Relaxed structures from a DFT study of one Pt atom on free-standing monolayer h-BN with a single B vacancy, at 2% biaxial tension

They can include metastable forms and reference structures, such as a clean host or a free molecule. Learned potentials proposed many of the starting structures, and made any amorphous part.

A slab (B35N36Pt, net moment 1 μB), relaxed in r2SCAN+rVV10:
72
Lattice="15.2964 0 0 -7.6482 13.247 0 0 0 14" pbc="T T F"
B 5.127 0.005 6.332
B 7.646 0.002 6.304
N 5.113 1.478 6.348
N 7.65 1.474 6.319
B 6.382 2.214 6.33
B 8.923 2.211 6.337
N 3.836 3.691 6.346
N 6.38 3.684 6.332
N 8.923 3.682 6.342
B 2.568 4.44 6.33
B 5.108 4.421 6.328
B 7.651 4.418 6.336
B 10.196 4.416 6.346
B 12.736 4.43 6.349
N -2.555 5.895 6.316
N -0.003 5.899 6.308
N 2.552 5.899 6.299
N 5.101 5.889 6.317
N 7.649 5.888 6.341
N 10.196 5.887 6.334
B -1.28 6.628 6.305
B 1.273 6.628 6.296
B 3.824 6.622 6.302
B 6.375 6.623 6.335
B 8.921 6.623 6.345
B 11.469 6.623 6.321
N -3.822 8.089 6.317
N -1.279 8.095 6.295
N 1.265 8.093 6.286
N 3.809 8.082 6.296
B -2.549 8.827 6.305
B -0.007 8.829 6.288
B 2.536 8.822 6.289
B 5.079 8.805 6.329
B 10.203 8.816 6.349
N -2.543 10.297 6.31
N -0.008 10.298 6.287
N 2.524 10.29 6.293
B -1.273 11.037 6.297
B 1.259 11.034 6.29
B 3.79 11.02 6.338
N -1.265 12.51 6.302
N 1.255 12.506 6.298
B 2.516 13.244 6.331
N 10.19 1.472 6.36
B 3.842 2.22 6.393
B 11.468 2.206 6.417
N -1.285 3.712 6.381
N 1.296 3.728 6.367
N 11.469 3.681 6.37
B 0.002 4.438 6.354
N 6.369 8.09 6.357
N 8.921 8.093 6.369
B 7.643 8.829 6.414
N -5.078 10.28 6.381
N 5.052 10.256 6.359
B -3.807 11.031 6.355
N -3.775 12.508 6.37
N 3.761 12.495 6.36
B 2.632 0.006 6.548
N 2.575 1.488 6.507
N 12.738 1.467 6.536
B 1.32 2.281 6.548
N 7.638 10.298 6.533
B -1.298 2.256 6.556
B -6.347 10.995 6.554
B 6.303 10.984 6.559
B 5.017 13.215 6.56
N 0.026 1.701 6.784
N -6.168 12.421 6.781
N 6.141 12.376 6.804
Pt 0.042 0.024 7.714

A slab (B35N36Pt, net moment 1 μB), relaxed in r2SCAN+rVV10:
72
Lattice="15.2964 0 0 -7.6482 13.247 0 0 0 14" pbc="T T F"
B 5.115 0.002 6.349
B 7.647 0.003 6.322
B 10.18 0.003 6.35
N 7.646 1.473 6.335
B 6.372 2.208 6.347
B 8.92 2.209 6.346
N 6.372 3.678 6.343
N 8.92 3.678 6.342
B -2.565 4.446 6.329
B 2.56 4.444 6.333
B 5.098 4.413 6.339
B 7.646 4.411 6.337
B 10.193 4.414 6.336
B -0.002 4.454 6.339
N -2.556 5.907 6.296
N -0.001 5.915 6.295
N 2.553 5.906 6.3
N 5.097 5.883 6.321
N 7.646 5.879 6.333
N 10.195 5.884 6.317
B -1.278 6.638 6.29
B 1.276 6.638 6.292
B 3.825 6.624 6.306
B 6.372 6.612 6.331
B 8.921 6.612 6.329
B 11.469 6.623 6.302
N -3.817 8.086 6.299
N -1.273 8.104 6.287
N 1.273 8.104 6.289
N 3.816 8.087 6.304
N 6.37 8.079 6.349
N 8.924 8.079 6.346
B -2.546 8.83 6.296
B 0 8.837 6.29
B 2.545 8.831 6.3
B 5.088 8.804 6.334
B 10.208 8.801 6.329
N -2.539 10.299 6.308
N 0 10.306 6.297
N 2.539 10.3 6.312
B -1.27 11.04 6.306
B 1.269 11.041 6.307
N -1.268 12.511 6.317
N 1.266 12.512 6.318
N 5.099 1.473 6.371
N 10.193 1.474 6.369
B 3.821 2.211 6.418
B 11.469 2.213 6.414
N -1.295 3.744 6.359
N 1.29 3.741 6.362
N 3.825 3.685 6.362
N 11.467 3.686 6.358
B 7.647 8.809 6.393
N -5.069 10.259 6.365
N 5.07 10.263 6.371
B -3.807 11.026 6.353
B 3.807 11.028 6.357
N -3.792 12.502 6.38
N 3.792 12.504 6.382
N 2.546 1.48 6.537
N 12.744 1.484 6.533
N 7.648 10.272 6.507
B 6.336 10.965 6.547
B 8.964 10.961 6.547
B 12.693 0 6.553
B -1.292 2.296 6.56
B 1.283 2.292 6.562
B -5.048 13.241 6.556
N -0.007 1.741 6.806
N -6.189 12.371 6.784
N 6.192 12.38 6.778
Pt 7.645 13.198 7.713
